Relaxed surfaces of Ce3Ta2N6 (I4/mmm)

Miller indices refer to the conventional cell with roughly a = 4.0 Å, c = 19.8 Å. A slab's termination, or an adsorbate's site, needn't be the most stable one. Unless it was free, the lattice is the bulk crystal's, which may come from another functional.

A (001) slab (12 Ce, 24 N and 8 Ta atoms, net moment 13 μB), relaxed in r2SCAN:
44
Lattice="4.0292 0 0 0 8.0644 0 0 0 35.4022" pbc="T T F"
Ce 0 4.028 8.046
N 2.015 4.028 9.083
N 0 2.093 9.446
N 0 5.963 9.446
Ta 2.015 1.99 9.808
Ta 2.015 6.066 9.808
N 2.015 8.061 9.903
Ce 0 8.06 11.292
Ce 0 4.028 11.505
N 2.015 2.291 11.705
N 2.015 5.766 11.704
N 0 8.059 13.718
N 0 4.029 13.809
Ce 2.015 2.05 14.117
Ce 2.015 6.01 14.116
Ta 0 8.059 15.672
Ta 0 4.027 15.77
N 0 2.002 16.032
N 0 6.052 16.033
N 2.015 8.057 16.024
N 2.015 4.024 16.067
Ce 2.015 1.987 17.701
Ce 2.015 6.053 17.701
N 2.015 4.016 19.335
N 0 1.988 19.369
N 0 6.038 19.37
N 2.015 8.047 19.378
Ta 0 4.013 19.632
Ta 0 8.045 19.731
Ce 2.015 2.03 21.286
Ce 2.015 5.99 21.285
N 0 4.011 21.593
N 0 8.046 21.684
N 2.015 2.274 23.698
N 2.015 5.749 23.697
Ce 0 4.012 23.897
Ce 0 8.044 24.111
N 2.015 8.044 25.499
Ta 2.015 1.974 25.595
Ta 2.015 6.05 25.594
N 0 2.077 25.956
N 0 5.946 25.956
N 2.015 4.012 26.319
Ce 0 4.012 27.357

A (103) slab (12 Ce, 24 N and 8 Ta atoms, net moment 6.3 μB), relaxed in r2SCAN:
44
Lattice="4.0292 0 0 2.0146 11.6045 0 0 0 29.0346" pbc="T T F"
Ce 4.033 9.323 8.017
N 4.032 6.714 8.177
Ta 2.016 6.833 8.638
N 2.018 2.973 8.826
Ce 4.032 3.957 9.297
N 2.013 8.601 9.429
N 4.033 11.117 9.38
Ta 2.018 1.391 9.99
N 2.015 5.757 10.206
N 4.033 1.654 10.359
Ce 2.017 10.629 10.877
Ce 4.031 7.211 11.31
N 4.03 4.543 11.832
N 2.018 0.729 12.01
Ta 2.016 4.818 12.099
N 4.033 9.239 12.527
Ce 4.03 2.066 12.787
N 2.017 6.503 13.081
Ta 4.03 10.961 13.474
N 2.013 3.529 13.636
N 2.017 11.211 13.689
Ce 2.015 8.532 14.328
Ce 4.029 5.169 14.707
N 4.027 2.49 15.346
N 4.031 10.172 15.399
Ta 2.014 2.741 15.561
N 4.027 7.199 15.954
Ce 4.028 0.032 16.248
N 2.011 4.462 16.508
Ta 4.028 8.884 16.936
N 2.012 1.368 17.024
N 2.014 9.159 17.202
Ce 2.013 6.491 17.724
Ce 4.027 3.073 18.158
N 4.025 0.443 18.675
N 4.029 7.945 18.829
Ta 2.012 0.707 19.045
N 4.03 5.101 19.606
N 2.011 2.585 19.654
Ce 2.012 9.745 19.738
N 4.026 10.728 20.209
Ta 4.027 6.869 20.396
N 2.012 6.987 20.857
Ce 2.011 4.378 21.017

A (101) slab (12 Ce, 24 N and 8 Ta atoms, net moment 11.9 μB), relaxed in r2SCAN:
44
Lattice="4.0292 0 0 2.0146 10.1165 0 0 0 30.7288" pbc="T T F"
N 2.011 8.089 7.704
Ta 4.026 7.674 8.01
N 4.025 5.926 8.752
Ce 4.023 3.501 8.926
N 2.007 1.998 8.991
Ce 6.041 10.113 9.436
N 4.027 8.629 9.665
Ce 2.009 6.541 10.265
N 2.006 4.302 10.879
Ta 2.008 2.332 11.031
N 4.022 2.058 11.061
N 2.012 8.936 11.639
Ta 4.025 8.644 11.812
N 4.026 6.708 12.17
Ce 4.023 4.374 12.686
N 2.009 2.376 13.102
Ce 4.025 0.835 13.378
N 4.031 9.296 13.691
Ce 2.015 7.393 14.123
N 2.013 5.077 14.609
Ta 2.012 3.156 14.976
N 4.026 2.834 15.062
N 2.018 9.707 15.666
Ta 4.032 9.386 15.753
N 4.031 7.465 16.12
Ce 4.029 5.149 16.606
N 2.013 3.246 17.038
Ce 4.034 1.591 17.351
N 2.021 0.049 17.627
Ce 2.02 8.168 18.043
N 2.018 5.834 18.559
Ta 2.019 3.898 18.917
N 4.032 3.606 19.089
Ta 2.021 0.093 19.698
N 4.037 0.367 19.668
N 4.037 8.24 19.849
Ce 4.035 6.001 20.464
N 2.017 3.913 21.064
Ce 4.032 2.429 21.293
N 2.022 0.427 21.738
Ce 2.021 9.041 21.802
N 2.019 6.615 21.977
Ta 2.018 4.868 22.719
N 4.032 4.453 23.024
